Crystal record: Hg2PbP2 (P-4m2)

This crystal was derived from Mg2PbP2 (P-4m2; itself a randomly generated crystal) by replacing Mg by Hg.

Method
Structure relaxed by PBE in our DFT code. Relaxed separately: the machine-learned potential PET-MAD-S 1.6 and vdW-DF-cx (VASP).

Computing times, on virtual CPUs of a shared Intel Xeon (Granite Rapids) server
Method | k-points | One run
PBE (our DFT code) | 9×9×5 | 59 s on 1 CPU
vdW-DF-cx (VASP) | 9×9×5 | not given
SCAN (VASP) | 9×9×5 | not given
PET-MAD-S 1.6 | n/a | under 1 s on 1 CPU
One run is the wall time to compute the 5-atom cell from scratch, at fixed geometry with those k-points, plus any analysis of its bands, orbitals and charges, which differs between methods.

A machine-learned potential finds that this structure, once disturbed, distorts and gains at least 93 meV per atom. The density of states is a broadened average over interpolated bands, and can be 20% or more from the value at the Fermi level itself. The formation energy's elemental references include orthorhombic P.

Structure
The crystal is tetragonal (P-4m2). Its primitive cell in JSON:
{"lattice_angstrom": [[3.9153, 0.0, 0.0], [0.0, 3.9153, 0.0], [0.0, 0.0, 7.859]], "species": ["Hg", "Hg", "P", "P", "Pb"], "fractional": [[0.0, 0.5, 0.1555], [0.5, 0.0, 0.8445], [0.5, 0.0, 0.2056], [0.0, 0.5, 0.7944], [0.0, 0.0, 0.5]]}

Properties
Property | Method and value
Formation energy (eV/atom) | PBE gives 0.299, PET-MAD-S 1.6 gives 0.315, vdW-DF-cx gives 0.287
Volume per atom (Å³) | PBE gives 24.10, PET-MAD-S 1.6 gives 23.63, vdW-DF-cx gives 23.09
Bulk modulus (GPa) | PET-MAD-S 1.6 gives 65
Density of states at E_F (states/eV per atom) | PBE gives 0.47, vdW-DF-cx gives 0.47

It has no band gap in PBE. Local-orbital LDA in the program SIESTA disagrees on the formation energy, giving 0.165 eV/atom.

Stability
At 0 K, PBE finds it unstable, with imaginary vibration at the zone centre (down to 38i cm⁻¹), though PBE in the program VASP finds no imaginary vibration at the zone centre. In PBE it is unstable against its elements.